Relaxed surfaces of AlHf2B6 (P6/mmm)

Miller indices refer to the conventional cell with roughly a = 3.1 Å, c = 10.2 Å. A slab's termination, or an adsorbate's site, needn't be the most stable one. Unless it was free, the lattice is the bulk crystal's, which may come from another functional.

A (0001) slab with Al beyond the crystal's formula (2 Al, 6 B and 2 Hf atoms), relaxed in r2SCAN:
10
Lattice="3.0824 0 0 -1.5412 2.6695 0 0 0 25.3334" pbc="T T F"
Al 0 0 7.462
B 1.541 0.89 9.126
B 0 1.78 9.126
Hf 0 0 10.936
B 1.541 0.89 12.667
B 0 1.78 12.667
Hf 0 0 14.397
B 1.541 0.89 16.207
B 0 1.78 16.207
Al 0 0 17.871

A (0001) slab (2 Al, 12 B and 4 Hf atoms), relaxed in r2SCAN:
18
Lattice="3.0824 0 0 0 5.3389 0 0 0 25.3334" pbc="T T F"
Al 0 0 7.741
B 0 1.775 9.138
B 0 3.563 9.138
B 1.541 0.893 9.205
B 1.541 4.446 9.205
Hf 0 0 10.93
Hf 1.541 2.669 10.864
B 1.541 0.89 12.671
B 0 1.779 12.662
B 0 3.56 12.662
B 1.541 4.448 12.671
Hf 1.541 2.669 14.403
Hf 0 0 14.469
B 0 1.776 16.129
B 0 3.562 16.129
B 1.541 0.894 16.195
B 1.541 4.445 16.195
Al 1.541 2.669 17.592

A (0001) slab with AlB4 beyond the crystal's formula (2 Al, 10 B and 2 Hf atoms), relaxed in r2SCAN:
14
Lattice="3.0824 0 0 -1.5412 2.6695 0 0 0 28.5558" pbc="T T F"
B 1.541 0.89 7.585
B 0 1.78 7.585
Al 0 0 9.015
B 1.541 0.89 10.747
B 0 1.78 10.747
Hf 0 0 12.543
B 1.541 0.89 14.278
B 0 1.78 14.278
Hf 0 0 16.012
B 1.541 0.89 17.808
B 0 1.78 17.808
Al 0 0 19.541
B 1.541 0.89 20.971
B 0 1.78 20.971
